Relaxed structures from a DFT study of the gas-phase oxidative addition MoCp2 + Si2H6 → Mo(SiH3)2Cp2

They can include metastable forms and fragments. Learned potentials proposed many of the starting structures.

A free molecule (10 C, 16 H, 1 Mo and 2 Si atoms, singlet), relaxed in ωB97X-D3(BJ):
29
pbc="F F F"
Mo -0.158 -0.139 0.107
C -1.579 0.903 -1.392
H -1.621 1.964 -1.629
C -0.799 -0.083 -2.075
H -0.148 0.114 -2.926
C -1.116 -1.371 -1.533
H -0.717 -2.323 -1.875
C -2.078 -1.159 -0.504
H -2.53 -1.934 0.113
C -2.356 0.241 -0.409
H -3.045 0.721 0.283
C 0.414 0.612 2.214
H 0.414 1.655 2.525
C -0.656 -0.301 2.353
H -1.648 -0.066 2.734
C -0.22 -1.577 1.879
H -0.823 -2.484 1.855
C 1.125 -1.469 1.434
H 1.762 -2.275 1.078
C 1.51 -0.098 1.626
H 2.492 0.321 1.425
Si 1.864 -0.396 -1.318
H 1.734 -1.547 -2.272
H 2.248 0.748 -2.206
H 3.118 -0.696 -0.558
Si 0.576 2.219 -0.195
H -0.352 3.205 0.459
H 1.913 2.517 0.41
H 0.676 2.698 -1.606

The reactants' complex (10 C, 16 H, 1 Mo and 2 Si atoms, triplet), relaxed in ωB97X-D3(BJ):
29
pbc="F F F"
Mo 0.675 -0.031 0.833
C 0.657 2.068 1.766
H 0.213 2.278 2.738
C 2.001 1.629 1.527
H 2.773 1.492 2.282
C 2.166 1.485 0.105
H 3.088 1.224 -0.413
C 0.923 1.839 -0.514
H 0.719 1.849 -1.584
C 0.006 2.2 0.51
H -1.029 2.502 0.362
C -0.758 -1.867 0.732
H -1.773 -1.823 0.339
C -0.367 -1.6 2.082
H -1.038 -1.367 2.907
C 1.058 -1.777 2.167
H 1.662 -1.71 3.071
C 1.528 -2.145 0.862
H 2.558 -2.371 0.589
C 0.404 -2.204 -0.01
H 0.436 -2.446 -1.071
Si -1.315 -0.66 -2.986
H -1.64 -0.543 -4.435
H -1.617 -2.053 -2.558
H 0.136 -0.405 -2.81
Si -2.635 0.853 -1.804
H -2.713 0.527 -0.358
H -4.013 0.821 -2.368
H -2.105 2.234 -1.961
